Crystal record: Au2CuSiTe4 (I-4)

This crystal was modelled from Ag2ZnSiTe4 (I-4; itself a constructed crystal) by replacing Ag by Au, then replacing Zn by Cu.

Structure relaxed by r2SCAN in our DFT code. Relaxed separately: PBEsol (our DFT code) and the machine-learned potential PET-OMat-S.

Computing times, on virtual CPUs of a shared AMD EPYC server
Method | k-points | One run
r2SCAN (our DFT code) | 9×9×9 | 4.1 min on 1 CPU
PBEsol (our DFT code) | 9×9×9 | 2.1 min on 1 CPU
r2SCAN+D3(BJ)-ATM+SOC (our DFT code) | 9×9×9 | 2.6 min on 6 CPUs
TASK (VASP) | 9×9×9 | not given
HSE06 (our DFT code) | 9×9×9 | 2.1 min on 16 CPUs
PET-OMat-S | n/a | under 1 s on 1 CPU
One run is the wall time to compute the 8-atom cell from scratch, at fixed geometry with those k-points, plus any analysis of its bands, orbitals and charges, which differs between methods.

The density of states is a broadened average over interpolated bands, and can be 20% or more from the value at the Fermi level itself.

Property | r2SCAN | PBEsol | PET-OMat-S
Formation energy (eV/atom) | −0.070 | −0.017 | −0.077
Volume per atom (Å³) | 28.14 | 27.50 | 28.84
Bulk modulus (GPa) | n/a | n/a | 54
Density of states at E_F (states/eV per atom) | 0.53 | 0.50 | n/a
Highest phonon at Γ (cm⁻¹) | 322 | 319 | 304

It has no band gap in r2SCAN. It has none in HSE06 either.

At 0 K, r2SCAN finds no imaginary vibration at the zone centre.

The crystal is tetragonal (I-4). Its primitive cell in POSCAR format:
Au2CuSiTe4
1.0
-3.0617 3.0617 6.0028
3.0617 -3.0617 6.0028
3.0617 3.0617 -6.0028
Si Cu Au Te
1 1 2 4
Direct
0.75 0.25 0.5
0.5 0.5 0
0 0 0
0.25 0.75 0.5
0.3956 0.8738 0.0219
0.1262 0.148 0.5218
0.852 0.3738 0.9781
0.6262 0.6044 0.4782